Relaxed point defects in Sn2GeO6 (Pbcn)

Each is one defect in a periodic cell, named by the atoms that it adds and removes. Nearby atoms may have rearranged, and its site needn't be the most stable one. Unless it was free, the lattice is the bulk crystal's, which may come from another functional.

O in place of one Ge atom (Ge15O97Sn32, charge -4), loosely relaxed in r2SCAN+rVV10:
144
Lattice="0 0 -10.1514 9.1526 0 -5.0757 0 -16.7925 0" pbc="T T T"
O 8.654 -9.705 -14.161
Sn 9.15 -15.862 -13.954
Ge 6.864 -1.896 -13.954
Sn 6.912 -13.019 -13.926
O 5.772 -9.082 -13.187
O 5.688 -0.674 -13.154
O 5.823 -3.331 -13.123
O 5.83 -14.619 -12.986
O 5.591 -6.197 -12.976
O 7.896 -2.192 -12.377
O 7.981 -13.613 -12.289
O 8.106 -5.058 -12.257
O 8.01 -16.187 -12.233
O 7.641 -11.022 -12.186
O 7.977 -7.717 -12.23
Sn 9.134 -12.09 -11.477
Sn 6.927 -9.384 -11.459
Ge 2.273 -14.885 -11.401
Ge 6.878 -14.894 -11.432
Sn 4.583 -12.085 -11.423
Sn 2.244 -9.371 -11.391
Ge 4.561 -6.532 -11.403
Sn 6.863 -3.73 -11.416
Sn 4.573 -0.893 -11.419
O 1.133 -16.176 -10.604
O 5.692 -16.12 -10.604
O 1.173 -13.589 -10.552
O 5.874 -13.437 -10.619
O 1.462 -10.945 -10.606
O 1.18 -7.716 -10.62
O 5.763 -7.732 -10.645
O 1.035 -5.052 -10.586
O 5.599 -5.056 -10.591
O 1.251 -2.184 -10.458
O 5.829 -2.174 -10.463
O 5.583 -10.542 -10.434
O 8.116 -6.194 -9.868
O 3.311 -14.608 -9.845
O 7.877 -14.65 -9.838
O 3.541 -6.229 -9.828
O 8.169 -11.776 -9.659
O 3.436 -9.068 -9.702
O 7.985 -9.062 -9.693
O 3.321 -3.333 -9.707
O 7.892 -3.335 -9.705
O 3.458 -0.671 -9.685
O 8.035 -0.68 -9.684
O 3.713 -11.859 -9.615
Sn 4.557 -15.844 -8.874
Sn 6.882 -13.062 -8.875
Sn 2.22 -12.99 -8.9
Ge 4.575 -10.304 -8.883
Sn 6.867 -7.48 -8.92
Sn 0.002 -4.67 -8.88
Sn 4.576 -4.68 -8.882
Ge 2.285 -1.889 -8.882
Ge 6.856 -1.889 -8.883
Sn 2.296 -7.521 -8.841
O 5.732 -9.031 -8.105
O 1.251 -3.317 -8.052
O 5.821 -3.319 -8.053
O 1.113 -0.681 -8.077
O 5.687 -0.664 -8.083
O 5.714 -11.691 -7.981
O 1.293 -14.667 -7.937
O 5.836 -14.613 -7.927
O 1.123 -11.744 -7.935
O 1.262 -8.901 -7.927
O 5.65 -6.173 -7.928
O 1.064 -6.147 -7.905
O 3.609 -10.573 -7.304
O 8.183 -10.512 -7.299
O 3.318 -2.168 -7.304
O 7.891 -2.173 -7.307
O 8.026 -16.134 -7.154
O 3.344 -13.5 -7.201
O 7.931 -13.487 -7.184
O 7.962 -7.686 -7.187
O 3.573 -5.012 -7.156
O 8.132 -5.029 -7.167
O 3.45 -16.135 -7.143
O 3.483 -7.672 -7.12
Ge 2.276 -14.86 -6.355
Sn 4.582 -12.154 -6.35
Sn 2.306 -9.329 -6.352
Sn 6.811 -9.344 -6.404
Ge 0.026 -6.52 -6.359
Ge 6.872 -14.856 -6.335
Ge 4.598 -6.479 -6.337
Ge 9.142 -6.518 -6.337
Sn 2.286 -3.711 -6.344
Sn 6.863 -3.716 -6.346
Sn 0 -0.914 -6.344
Sn 4.576 -0.903 -6.344
Sn 9.145 -0.909 -6.342
O 1.12 -16.134 -5.536
O 5.701 -16.142 -5.544
O 1.224 -13.486 -5.503
O 5.781 -13.525 -5.487
O 1.181 -7.676 -5.49
O 5.74 -7.692 -5.545
O 1.023 -5.023 -5.519
O 5.614 -5.037 -5.494
O 5.552 -10.555 -5.394
O 0.987 -10.528 -5.389
O 1.257 -2.172 -5.378
O 5.828 -2.178 -5.381
O 7.855 -14.673 -4.751
O 3.308 -14.618 -4.762
O 7.904 -11.786 -4.849
O 7.975 -8.799 -4.823
O 8.101 -6.166 -4.775
O 3.452 -11.698 -4.715
O 3.537 -6.188 -4.749
O 3.41 -9.042 -4.618
O 3.324 -3.317 -4.632
O 7.897 -3.327 -4.634
O 3.459 -0.666 -4.607
O 8.034 -0.686 -4.608
Sn 0.001 -15.865 -3.805
Sn 4.589 -15.85 -3.816
Sn 2.276 -13.06 -3.812
Ge 0.011 -10.316 -3.811
Ge 4.561 -10.302 -3.826
Sn 2.29 -7.485 -3.786
Sn 6.828 -7.449 -3.797
Sn 0.001 -4.683 -3.806
Sn 4.56 -4.669 -3.792
Ge 2.29 -1.886 -3.802
O 5.43 -11.86 -3.089
O 1.013 -11.761 -3.007
O 1.175 -9.058 -3.003
O 1.255 -3.331 -2.979
O 1.114 -0.677 -3
O 1.276 -14.645 -2.848
O 1.036 -6.2 -2.829
O 3.582 -10.531 -2.261
O 3.319 -2.173 -2.222
O 3.456 -16.117 -2.08
O 3.282 -13.433 -2.068
O 3.402 -7.735 -2.062
O 3.535 -5.054 -2.08
Sn 2.28 -3.721 -1.264
Sn 0.026 -12.072 -1.204

O in place of one Ge atom (Ge15O97Sn32, charge -1, atomic moments summing to 0.9 μB), loosely relaxed in r2SCAN+rVV10:
144
Lattice="0 0 -10.1514 9.1526 0 -5.0757 0 -16.7925 0" pbc="T T T"
Ge 6.863 -1.899 -13.954
O 8.702 -10.028 -13.913
Sn 6.806 -7.391 -13.909
O 5.588 -11.749 -13.158
O 5.765 -9.043 -13.176
O 5.696 -0.672 -13.154
O 5.823 -3.331 -13.115
O 5.822 -14.616 -12.997
O 5.578 -6.17 -12.941
O 7.972 -10.58 -12.496
O 7.892 -2.183 -12.377
O 7.892 -13.452 -12.273
O 8.026 -16.127 -12.238
O 7.966 -7.699 -12.223
O 8.107 -5.062 -12.242
Ge 6.866 -14.883 -11.431
Sn 4.578 -12.12 -11.439
Sn 6.833 -9.263 -11.404
Ge 4.533 -6.485 -11.383
Sn 2.273 -3.71 -11.405
Sn 6.858 -3.724 -11.407
Sn 4.577 -0.906 -11.422
Sn 9.149 -0.911 -11.424
O 1.125 -16.156 -10.618
O 5.7 -16.123 -10.616
O 1.223 -13.525 -10.594
O 5.838 -13.456 -10.6
O 1.194 -10.725 -10.556
O 1.153 -7.742 -10.595
O 5.734 -7.691 -10.593
O 1.02 -5.056 -10.582
O 5.585 -5.043 -10.571
O 5.607 -10.558 -10.475
O 5.828 -2.177 -10.453
O 1.247 -2.179 -10.45
O 3.318 -14.617 -9.86
O 7.902 -14.617 -9.864
O 8.09 -11.691 -9.833
O 3.523 -6.205 -9.811
O 8.117 -6.205 -9.842
O 3.619 -11.781 -9.694
O 3.427 -9.061 -9.696
O 7.983 -9.033 -9.705
O 3.313 -3.333 -9.699
O 7.889 -3.34 -9.698
O 3.459 -0.67 -9.691
O 8.033 -0.674 -9.691
Sn 0 -15.877 -8.895
Sn 4.571 -15.857 -8.886
Sn 2.261 -13.05 -8.905
Sn 6.902 -13.048 -8.906
Ge 4.564 -10.307 -8.898
Sn 2.294 -7.493 -8.85
Sn 6.876 -7.458 -8.862
Sn 0.004 -4.672 -8.866
Sn 4.569 -4.666 -8.859
Sn 9.148 -4.676 -8.865
Ge 2.288 -1.885 -8.879
Ge 6.862 -1.891 -8.88
O 5.738 -9.047 -8.106
O 1.114 -0.674 -8.077
O 5.695 -0.669 -8.082
O 5.852 -14.612 -7.951
O 1.105 -11.768 -8.022
O 5.666 -11.706 -8.037
O 1.249 -3.319 -8.047
O 5.827 -3.326 -8.038
O 1.268 -14.653 -7.933
O 1.225 -8.884 -7.925
O 1.072 -6.151 -7.887
O 5.64 -6.188 -7.892
O 8.131 -10.555 -7.354
O 3.585 -10.574 -7.31
O 3.317 -2.176 -7.306
O 7.894 -2.186 -7.303
O 3.458 -16.142 -7.16
O 8.031 -16.136 -7.168
O 3.347 -13.503 -7.207
O 7.924 -13.468 -7.206
O 8.113 -5.076 -7.155
O 7.978 -7.758 -7.105
O 3.487 -7.698 -7.119
O 3.584 -5.023 -7.125
Ge 2.288 -14.897 -6.363
Ge 6.868 -14.886 -6.372
Sn 4.572 -12.151 -6.369
Sn 0.056 -12.11 -6.43
Sn 6.816 -9.381 -6.405
Sn 4.58 -0.917 -6.351
Sn 2.322 -9.31 -6.344
Ge 0.032 -6.499 -6.338
Ge 4.606 -6.489 -6.315
Sn 2.277 -3.713 -6.342
Sn 6.861 -3.727 -6.336
Sn 9.148 -0.915 -6.349
O 5.702 -16.144 -5.552
O 1.122 -16.138 -5.541
O 1.249 -13.485 -5.523
O 5.78 -13.519 -5.528
O 1.185 -7.691 -5.497
O 5.8 -7.748 -5.513
O 5.646 -5.084 -5.457
O 1.031 -5.039 -5.495
O 5.567 -10.555 -5.394
O 1.012 -10.542 -5.419
O 1.25 -2.175 -5.377
O 5.825 -2.194 -5.375
O 7.886 -11.787 -4.865
O 7.871 -14.66 -4.781
O 3.314 -14.63 -4.779
O 3.527 -11.734 -4.668
O 8.139 -6.254 -4.735
O 3.569 -6.223 -4.736
O 3.418 -9.052 -4.608
O 3.311 -3.326 -4.632
O 7.891 -3.35 -4.625
O 3.46 -0.676 -4.616
O 8.033 -0.688 -4.615
O 8.007 -9.121 -4.498
Sn 0 -15.87 -3.816
Sn 4.581 -15.874 -3.822
Sn 2.282 -13.08 -3.826
Sn 6.858 -13.087 -3.834
Ge 0.007 -10.299 -3.85
Ge 4.567 -10.303 -3.813
Sn 2.29 -7.484 -3.783
Sn 4.549 -4.652 -3.786
Ge 2.284 -1.887 -3.805
O 0.97 -11.777 -3.062
O 1.168 -9.068 -3.024
O 1.248 -3.332 -2.969
O 1.115 -0.674 -3.003
O 1.273 -14.64 -2.858
O 1.022 -6.223 -2.825
O 3.566 -10.56 -2.256
O 3.316 -2.177 -2.228
O 3.46 -16.125 -2.086
O 3.302 -13.448 -2.105
O 3.511 -5.054 -2.081
O 3.4 -7.727 -2.049
Ge 2.281 -14.898 -1.27
Sn 2.259 -9.351 -1.258
Sn 0.032 -12.089 -1.25
Ge 0.011 -6.514 -1.249

O in place of one Ge atom (Ge15O97Sn32, charge -3, atomic moments summing to 0.9 μB), loosely relaxed in r2SCAN+rVV10:
144
Lattice="0 0 -10.1514 9.1526 0 -5.0757 0 -16.7925 0" pbc="T T T"
Sn 9.151 -15.863 -13.954
O 8.539 -9.702 -13.957
Ge 6.866 -1.896 -13.954
Sn 6.913 -13.02 -13.937
O 5.778 -9.074 -13.191
O 5.692 -0.676 -13.155
O 5.826 -3.333 -13.125
O 5.833 -14.619 -12.988
O 5.59 -6.186 -12.972
O 7.897 -2.192 -12.378
O 7.98 -13.605 -12.297
O 8.112 -5.051 -12.254
O 8.015 -16.186 -12.234
O 7.67 -10.997 -12.2
O 7.965 -7.698 -12.227
Sn 9.138 -12.101 -11.473
Sn 6.921 -9.376 -11.455
Ge 2.279 -14.882 -11.404
Ge 6.878 -14.895 -11.436
Sn 4.592 -12.095 -11.431
Ge 4.559 -6.524 -11.401
Sn 2.282 -3.717 -11.414
Sn 6.862 -3.727 -11.415
Sn 4.576 -0.894 -11.42
O 1.132 -16.166 -10.605
O 5.695 -16.124 -10.606
O 1.194 -13.558 -10.559
O 5.876 -13.441 -10.617
O 1.345 -10.835 -10.561
O 1.173 -7.714 -10.618
O 5.759 -7.727 -10.643
O 5.599 -5.051 -10.589
O 1.031 -5.047 -10.59
O 1.253 -2.181 -10.457
O 5.83 -2.174 -10.462
O 5.586 -10.547 -10.44
O 8.118 -6.196 -9.861
O 7.88 -14.652 -9.843
O 3.318 -14.612 -9.847
O 3.539 -6.218 -9.829
O 8.174 -11.776 -9.665
O 3.439 -9.057 -9.711
O 7.989 -9.057 -9.697
O 3.322 -3.333 -9.705
O 7.891 -3.336 -9.705
O 3.46 -0.672 -9.685
O 8.039 -0.683 -9.683
O 3.678 -11.835 -9.647
Sn 4.562 -15.846 -8.875
Sn 6.89 -13.062 -8.877
Sn 2.237 -13.007 -8.892
Ge 4.568 -10.305 -8.892
Sn 2.3 -7.51 -8.852
Sn 6.867 -7.482 -8.918
Sn 0.005 -4.671 -8.879
Sn 4.578 -4.679 -8.879
Ge 2.288 -1.888 -8.88
Ge 6.86 -1.889 -8.882
O 5.732 -9.035 -8.105
O 1.255 -3.319 -8.052
O 5.827 -3.324 -8.05
O 1.115 -0.682 -8.076
O 5.69 -0.669 -8.083
O 1.105 -11.765 -7.953
O 5.698 -11.697 -7.994
O 1.263 -8.909 -7.957
O 1.299 -14.675 -7.935
O 5.843 -14.617 -7.929
O 5.649 -6.181 -7.923
O 1.066 -6.149 -7.905
O 3.597 -10.576 -7.312
O 8.17 -10.518 -7.319
O 3.321 -2.171 -7.303
O 7.894 -2.177 -7.304
O 8.028 -16.139 -7.155
O 3.35 -13.505 -7.199
O 7.937 -13.49 -7.188
O 7.962 -7.704 -7.165
O 3.579 -5.015 -7.15
O 8.13 -5.039 -7.166
O 3.457 -16.141 -7.144
O 3.48 -7.68 -7.124
Ge 2.282 -14.871 -6.351
Sn 6.816 -9.362 -6.413
Sn 2.302 -9.329 -6.362
Ge 0.025 -6.511 -6.357
Ge 6.874 -14.86 -6.339
Sn 4.583 -12.153 -6.35
Ge 4.602 -6.487 -6.337
Ge 9.149 -6.514 -6.34
Sn 2.288 -3.714 -6.346
Sn 6.864 -3.72 -6.343
Sn 0.002 -0.917 -6.344
Sn 4.58 -0.906 -6.343
Sn 9.148 -0.907 -6.341
O 1.122 -16.141 -5.534
O 5.706 -16.148 -5.543
O 1.23 -13.493 -5.504
O 5.778 -13.53 -5.488
O 1.18 -7.68 -5.503
O 5.757 -7.708 -5.545
O 5.624 -5.05 -5.488
O 1.028 -5.027 -5.515
O 0.99 -10.529 -5.403
O 5.548 -10.535 -5.403
O 1.259 -2.175 -5.378
O 5.829 -2.183 -5.38
O 7.863 -11.763 -4.889
O 7.862 -14.667 -4.754
O 3.308 -14.624 -4.763
O 7.977 -8.868 -4.76
O 3.547 -6.197 -4.752
O 8.111 -6.185 -4.769
O 3.459 -11.698 -4.714
O 3.407 -9.041 -4.625
O 3.323 -3.32 -4.634
O 7.897 -3.332 -4.633
O 3.463 -0.67 -4.606
O 8.037 -0.687 -4.607
Sn 0.002 -15.864 -3.804
Sn 4.594 -15.849 -3.817
Sn 2.278 -13.06 -3.813
Ge 0.016 -10.315 -3.821
Ge 4.555 -10.299 -3.828
Sn 2.29 -7.488 -3.794
Sn 6.818 -7.427 -3.795
Sn 0 -4.681 -3.805
Sn 4.557 -4.666 -3.794
Ge 2.291 -1.885 -3.803
O 5.442 -11.847 -3.092
O 1.026 -11.75 -3
O 1.17 -9.052 -3.011
O 1.258 -3.333 -2.979
O 1.116 -0.679 -2.999
O 1.28 -14.646 -2.849
O 1.034 -6.205 -2.834
O 3.581 -10.535 -2.258
O 3.321 -2.174 -2.224
O 3.46 -16.121 -2.081
O 3.292 -13.439 -2.077
O 3.404 -7.727 -2.07
O 3.533 -5.05 -2.082
Sn 2.252 -9.36 -1.254
Sn 0.029 -12.069 -1.211

O in place of one Ge atom (Ge15O97Sn32, charge +1, atomic moments summing to 0.8 μB), loosely relaxed in r2SCAN+rVV10:
144
Lattice="0 0 -10.1514 9.1526 0 -5.0757 0 -16.7925 0" pbc="T T T"
Sn 9.147 -15.878 -13.973
Sn 9.15 -4.675 -13.964
O 5.812 -9.078 -13.178
O 5.695 -0.664 -13.165
O 5.582 -11.758 -13.144
O 5.835 -3.327 -13.135
O 5.834 -14.602 -13.003
O 5.603 -6.194 -13.003
O 7.905 -2.181 -12.401
O 7.923 -13.486 -12.267
O 7.936 -10.738 -12.279
O 8.122 -5.083 -12.26
O 8.031 -16.134 -12.245
O 8.004 -7.759 -12.245
Ge 6.866 -14.904 -11.438
Sn 4.579 -12.121 -11.423
Sn 9.081 -12.129 -11.351
Sn 6.864 -9.298 -11.391
Ge 4.594 -6.458 -11.43
Sn 6.877 -3.71 -11.436
Sn 4.579 -0.918 -11.44
O 1.121 -16.138 -10.624
O 5.695 -16.123 -10.626
O 1.227 -13.491 -10.593
O 5.847 -13.443 -10.609
O 1.301 -10.796 -10.552
O 1.117 -7.785 -10.561
O 5.741 -7.705 -10.619
O 1.048 -5.09 -10.583
O 5.624 -5.047 -10.595
O 1.244 -2.189 -10.463
O 5.833 -2.178 -10.466
O 5.573 -10.543 -10.448
O 3.328 -14.635 -9.874
O 7.891 -14.609 -9.859
O 3.557 -6.18 -9.872
O 8.132 -6.22 -9.852
O 3.593 -11.768 -9.675
O 7.975 -9.044 -9.658
O 3.315 -3.33 -9.728
O 7.898 -3.332 -9.725
O 3.452 -0.675 -9.711
O 8.029 -0.666 -9.705
O 8.096 -11.723 -9.64
O 3.344 -9.077 -9.65
Sn 4.573 -15.898 -8.897
Sn 9.141 -15.875 -8.891
Sn 2.307 -13.11 -8.94
Sn 6.833 -13.091 -8.875
Ge 4.577 -10.303 -8.869
Sn 2.347 -7.424 -8.907
Sn 6.866 -7.449 -8.88
Sn 9.15 -4.661 -8.893
Sn 4.584 -4.637 -8.89
Ge 2.283 -1.892 -8.898
Ge 6.865 -1.887 -8.894
Ge 9.142 -10.275 -8.841
O 0.58 -10.35 -8.516
O 5.71 -9.031 -8.099
O 1.253 -3.346 -8.063
O 5.835 -3.323 -8.056
O 1.122 -0.664 -8.085
O 5.688 -0.674 -8.08
O 5.634 -11.703 -8.017
O 1.146 -9.245 -7.969
O 1.237 -14.577 -7.931
O 5.799 -14.621 -7.926
O 1.176 -11.593 -7.927
O 1.011 -6.289 -7.942
O 5.587 -6.208 -7.934
O 3.561 -10.559 -7.285
O 8.139 -10.521 -7.268
O 3.316 -2.182 -7.326
O 7.899 -2.181 -7.326
O 3.442 -16.113 -7.166
O 8.02 -16.139 -7.17
O 7.88 -13.497 -7.196
O 3.283 -13.427 -7.189
O 3.378 -7.748 -7.153
O 3.51 -5.077 -7.208
O 8.119 -5.057 -7.18
O 7.97 -7.719 -7.14
Ge 2.281 -14.886 -6.351
Ge 6.85 -14.917 -6.354
Sn 6.796 -9.31 -6.384
Ge 4.561 -6.472 -6.355
Sn 2.282 -3.714 -6.353
Sn 6.868 -3.71 -6.351
Sn 0 -0.912 -6.356
Sn 9.148 -0.92 -6.357
Sn 4.576 -12.141 -6.33
Sn 9.069 -12.137 -6.303
Ge 0.005 -6.515 -6.342
Ge 9.135 -6.49 -6.344
Sn 4.563 -0.919 -6.35
Sn 2.384 -9.34 -6.203
O 1.11 -16.106 -5.551
O 5.704 -7.704 -5.555
O 5.682 -16.142 -5.549
O 5.793 -13.501 -5.514
O 1.25 -13.426 -5.522
O 1.187 -7.747 -5.537
O 1.035 -5.074 -5.527
O 5.59 -5.041 -5.535
O 0.996 -10.553 -5.362
O 5.586 -10.561 -5.382
O 1.25 -2.175 -5.39
O 5.83 -2.178 -5.387
O 7.873 -14.655 -4.787
O 3.306 -14.591 -4.779
O 3.531 -6.189 -4.778
O 8.104 -6.215 -4.778
O 8.062 -11.761 -4.679
O 7.967 -9.01 -4.684
O 3.317 -3.314 -4.656
O 3.506 -11.692 -4.649
O 7.895 -3.343 -4.642
O 3.447 -0.656 -4.626
O 8.035 -0.678 -4.627
O 3.459 -9.022 -4.532
Sn 4.576 -15.861 -3.822
Sn 2.273 -13.053 -3.794
Sn 6.889 -13.063 -3.832
Ge 4.609 -10.311 -3.787
Sn 2.286 -7.431 -3.794
Sn 6.834 -7.446 -3.816
Sn 4.569 -4.637 -3.823
Ge 2.284 -1.88 -3.816
Ge 6.864 -1.887 -3.818
O 1.18 -9.035 -3
O 1.256 -3.335 -2.99
O 1.114 -0.665 -3.01
O 1.251 -14.616 -2.857
O 1.011 -11.724 -2.935
O 1.026 -6.205 -2.827
O 3.573 -10.551 -2.224
O 3.315 -2.176 -2.247
O 3.456 -16.123 -2.098
O 3.303 -13.445 -2.091
O 3.409 -7.692 -2.059
O 3.543 -5.047 -2.115
Ge 2.279 -14.914 -1.293
Sn 2.308 -9.284 -1.295
Sn 2.279 -3.717 -1.28

O in place of one Sn atom (Ge16O97Sn31, charge +2, atomic moments summing to 1.6 μB), loosely relaxed in r2SCAN+rVV10:
144
Lattice="0 0 -10.1514 9.1526 0 -5.0757 0 -16.7925 0" pbc="T T T"
O 8.09 -0.727 -14.635
Sn 6.891 -13.01 -13.877
Ge 6.887 -1.965 -13.925
O 5.746 -9.066 -13.155
O 5.606 -11.705 -13.124
O 5.819 -3.326 -13.092
O 5.799 -0.635 -13.084
O 5.865 -14.587 -13.005
O 5.613 -6.216 -12.988
O 8.111 -10.596 -12.396
O 7.904 -2.218 -12.354
O 7.864 -16.138 -12.158
O 7.884 -13.469 -12.168
O 7.99 -7.745 -12.235
O 8.119 -5.078 -12.244
Sn 4.571 -12.058 -11.429
Sn 6.867 -9.308 -11.424
Ge 4.576 -6.504 -11.42
Sn 6.873 -3.749 -11.387
Sn 4.585 -0.946 -11.407
Ge 6.761 -14.844 -11.341
O 1.31 -16.179 -10.724
O 1.271 -13.447 -10.693
O 5.635 -16.104 -10.58
O 5.783 -13.429 -10.563
O 1.164 -7.743 -10.607
O 5.744 -7.736 -10.61
O 1.036 -5.077 -10.592
O 5.611 -5.073 -10.576
O 1.038 -10.593 -10.456
O 1.259 -2.2 -10.48
O 5.623 -10.573 -10.434
O 5.85 -2.176 -10.438
O 3.544 -6.218 -9.85
O 3.274 -14.594 -9.836
O 7.852 -14.623 -9.796
O 8.12 -6.224 -9.848
O 3.546 -11.699 -9.728
O 8.129 -11.73 -9.712
O 3.406 -9.066 -9.691
O 7.985 -9.065 -9.696
O 3.335 -3.341 -9.737
O 7.902 -3.336 -9.682
O 3.441 -0.695 -9.697
O 8.054 -0.677 -9.708
O 0.049 -15.292 -9.017
Sn 2.267 -13.004 -8.975
Sn 4.496 -15.902 -8.888
Sn 9.139 -15.912 -8.886
Sn 6.874 -13.036 -8.88
Ge -0.001 -10.276 -8.888
Ge 4.571 -10.27 -8.869
Sn 2.293 -7.474 -8.885
Sn 6.863 -7.475 -8.882
Sn 0.005 -4.713 -8.877
Sn 4.579 -4.677 -8.875
Ge 2.281 -1.961 -8.908
Ge 6.879 -1.895 -8.869
O 0.881 -14.565 -8.226
O 1.065 -0.725 -8.193
O 1.022 -11.75 -8.06
O 1.173 -9.077 -8.079
O 5.744 -9.073 -8.069
O 1.268 -3.379 -8.056
O 5.691 -0.634 -8.056
O 5.587 -11.764 -8.037
O 5.819 -3.312 -8.032
O 5.741 -14.586 -7.947
O 1.035 -6.239 -7.906
O 5.613 -6.219 -7.911
O 3.532 -10.616 -7.309
O 8.099 -10.583 -7.326
O 3.301 -2.18 -7.316
O 7.885 -2.143 -7.275
O 3.207 -13.531 -7.225
O 7.879 -13.496 -7.155
O 3.416 -7.742 -7.159
O 7.983 -7.741 -7.156
O 3.544 -5.066 -7.173
O 8.123 -5.069 -7.177
O 3.391 -16.153 -7.143
O 8.052 -16.094 -7.085
Ge 6.767 -14.928 -6.477
Sn 9.13 -12.098 -6.368
Sn 2.294 -9.314 -6.353
Sn 0.014 -0.925 -6.433
Sn 4.573 -12.166 -6.346
Sn 0.013 -12.106 -6.335
Sn 6.856 -9.312 -6.34
Ge -0.001 -6.513 -6.338
Ge 4.578 -6.502 -6.345
Sn 2.286 -3.738 -6.333
Sn 6.875 -3.737 -6.346
Sn 4.583 -0.974 -6.342
Ge 2.378 -14.93 -6.217
Sn 9.122 -0.906 -6.24
O 1.045 -16.074 -5.647
O 1.268 -13.5 -5.55
O 5.75 -16.146 -5.537
O 5.937 -13.526 -5.47
O 1.17 -7.743 -5.534
O 5.739 -7.74 -5.531
O 1.035 -5.068 -5.508
O 5.613 -5.063 -5.511
O 1.049 -10.588 -5.378
O 5.615 -10.614 -5.389
O 5.855 -2.179 -5.352
O 1.278 -2.135 -5.396
O 3.545 -6.217 -4.775
O 8.123 -6.238 -4.777
O 3.396 -14.601 -4.741
O 3.562 -11.768 -4.656
O 8.272 -14.536 -4.597
O 8.123 -11.742 -4.643
O 3.408 -9.074 -4.626
O 7.978 -9.075 -4.617
O 7.888 -3.384 -4.618
O 3.339 -3.31 -4.644
O 3.483 -0.645 -4.61
Sn 4.65 -15.901 -3.789
Sn 2.274 -13.043 -3.816
Ge 0.002 -10.267 -3.814
Ge 4.582 -10.269 -3.827
Sn 2.293 -7.474 -3.81
Sn 6.862 -7.473 -3.806
Sn 0.004 -4.688 -3.804
Sn 4.581 -4.674 -3.808
Ge 2.281 -1.896 -3.8
O 1.018 -11.73 -2.991
O 1.168 -9.065 -3.001
O 1.264 -3.335 -2.997
O 1.11 -0.658 -2.964
O 1.284 -14.625 -2.915
O 1.037 -6.225 -2.838
O 3.526 -10.57 -2.265
O 3.321 -2.168 -2.24
O 3.509 -16.112 -2.088
O 3.362 -13.435 -2.135
O 3.411 -7.736 -2.082
O 3.547 -5.068 -2.107
Ge 2.356 -14.849 -1.351
Sn 2.284 -9.305 -1.272
Ge 0.001 -6.512 -1.271
Sn 2.284 -3.744 -1.287
